Relaxed structures from a DFT study of cleavage through a sheet of Zn on Co sites in the (0001) plane of Co (P63/mmc); 4.78 Zn per nm² or 1 per 4 primitive cells of the plane, neutral cell, cut between atomic planes 1.98 Å apart

They can include metastable forms, forms that only their symmetry keeps from distorting, and reference structures, such as a clean host or a free molecule. Many lattices were held, and may come from another functional. Learned potentials proposed many of the starting structures, and made any amorphous part.

A slab (31 Co and 1 Zn atoms, net moment 49.6 μB), relaxed in PBEsol with the first 8 atoms held:
32
Lattice="4.9146 0 0 2.4573 4.2562 0 0 0 26.4" pbc="T T F"
Co 1.228 0.709 12.203
Co 3.685 0.709 12.203
Co 2.457 2.838 12.203
Co 4.914 2.838 12.203
Co 2.457 1.419 14.188
Co 4.914 1.419 14.188
Co 3.685 3.547 14.188
Co 6.143 3.547 14.188
Co 2.457 1.419 6.297
Co 4.914 1.419 6.297
Co 3.685 3.547 6.298
Co 6.143 3.547 6.297
Co 1.228 0.709 8.224
Co 3.685 0.709 8.228
Co 2.457 2.838 8.224
Co 4.914 2.838 8.224
Co 2.457 1.418 10.234
Co 4.913 1.418 10.234
Co 3.685 3.547 10.234
Co 6.143 3.548 10.234
Co 1.228 0.719 16.176
Co 3.685 0.709 16.154
Co 2.449 2.833 16.176
Co 4.922 2.833 16.176
Co 3.685 3.547 18.13
Co 2.47 1.411 18.153
Co 4.9 1.411 18.153
Co 6.143 3.562 18.153
Co 1.228 0.717 20.068
Co 2.45 2.834 20.068
Co 4.921 2.834 20.068
Zn 3.685 0.709 20.421

A periodic cell of the crystal with a sheet of the guest (Co31Zn, net moment 49 μB), relaxed in PBEsol with its height free:
{"group": "P-6m2", "cell": {"a": 4.915, "c": 15.955}, "sites": [["Co", "1c", "1/3", "2/3", 0], ["Co", "2h", "1/3", "2/3", 0.248], ["Co", "2i", "2/3", "1/3", 0.1239], ["Co", "2i", "2/3", "1/3", 0.3747], ["Co", "3j", 0.3337, 0.1669, 0], ["Co", "3k", 0.3309, 0.1655, 0.5], ["Co", "6n", 0.1662, 0.3323, 0.3721], ["Co", "6n", 0.1665, 0.333, 0.1245], ["Co", "6n", 0.3331, 0.1666, 0.2496], ["Zn", "1d", "1/3", "2/3", 0.5]]}
